Relaxed structures from a DFT study of Au on Ti's site in TiSi2 (Fddd)

They can include metastable forms and reference structures, such as a clean host or a free molecule. Learned potentials proposed many of the starting structures, and made any amorphous part.

A periodic cell (AuSi64Ti31), relaxed in PBEsol:
96
Lattice="0 8.1787 -8.4994 0 -8.1787 -8.4994 -9.5211 8.1787 0" pbc="T T T"
Si -1.191 -0.675 -14.876
Ti -1.191 2.047 -14.876
Si -3.581 3.386 -14.877
Si -5.939 4.819 -14.876
Ti -8.336 6.153 -14.88
Si -8.322 8.886 -14.877
Si -2.392 1.342 -12.764
Si -4.76 2.757 -12.756
Ti -7.154 4.081 -12.757
Ti -2.388 4.087 -12.753
Si -4.768 5.424 -12.753
Si -7.135 6.848 -12.753
Ti -9.516 8.184 -12.753
Si -7.144 9.515 -12.756
Si -9.512 10.93 -12.763
Si -2.38 -1.323 -12.741
Si -9.513 5.415 -12.747
Si -1.205 -4.81 -10.611
Ti -1.192 -2.043 -10.626
Si -3.567 -0.701 -10.626
Si -5.952 0.694 -10.626
Si -1.204 0.725 -10.641
Ti -8.338 2.042 -10.618
Ti -3.565 2.042 -10.633
Si -5.952 3.372 -10.626
Si -1.179 3.367 -10.64
Si -8.328 4.8 -10.621
Si -3.575 4.799 -10.631
Ti -5.952 6.136 -10.626
Ti -1.191 6.135 -10.626
Si -8.329 7.472 -10.631
Si -3.575 7.472 -10.621
Si -5.952 8.899 -10.626
Ti -8.338 10.229 -10.633
Si -8.336 12.972 -10.626
Si -2.391 -5.428 -8.489
Si -2.38 -2.763 -8.512
Si -4.757 -1.339 -8.506
Ti -7.142 -0.003 -8.504
Ti -2.366 -0.012 -8.5
Si -9.512 1.342 -8.489
Si -4.771 1.359 -8.52
Si -7.144 2.756 -8.496
Si -2.426 2.848 -8.541
Ti -9.515 4.087 -8.499
Ti -4.749 4.081 -8.495
Ti -0.016 4.106 -8.5
Si -7.135 5.424 -8.499
Si -2.39 5.414 -8.506
Si -4.768 6.848 -8.499
Si -9.513 6.858 -8.506
Si -0.002 6.855 -8.512
Ti -7.154 8.191 -8.495
Ti -2.388 8.185 -8.499
Si -9.478 9.422 -8.541
Si -4.76 9.515 -8.496
Si -7.133 10.912 -8.519
Si -7.146 13.611 -8.506
Si -1.191 -3.411 -6.376
Ti -3.567 -2.06 -6.381
Si -1.192 -0.884 -6.376
Si -5.964 -0.726 -6.376
Si -3.686 0.619 -6.414
Ti -5.94 2.046 -6.376
Au -1.19 2.048 -6.373
Si -8.322 3.386 -6.375
Si -5.964 4.819 -6.376
Si -1.191 4.978 -6.377
Ti -8.336 6.119 -6.371
Ti -3.567 6.153 -6.372
Si -5.939 7.452 -6.376
Si -3.581 8.885 -6.375
Ti -5.963 10.225 -6.376
Si -8.217 11.652 -6.415
Si -3.687 3.473 -6.338
Si -8.217 8.799 -6.339
Ti -4.749 0.012 -4.258
Ti -0.016 -0.013 -4.253
Ti -2.366 4.106 -4.253
Si -0.002 -2.762 -4.241
Si -2.391 -1.322 -4.247
Si -2.428 1.243 -4.211
Si -4.771 2.734 -4.233
Ti -7.142 4.096 -4.248
Si -4.757 5.432 -4.247
Si -7.147 6.84 -4.247
Ti -4.761 8.176 -4.248
Si -7.133 9.538 -4.233
Si -9.475 11.029 -4.21
Si -1.178 0.725 -2.113
Ti -3.566 2.051 -2.119
Si -5.952 3.399 -2.126
Si -3.567 4.794 -2.127
Ti -5.952 6.136 -2.127
Si -8.336 7.478 -2.127
Ti -4.761 4.096 -0.005
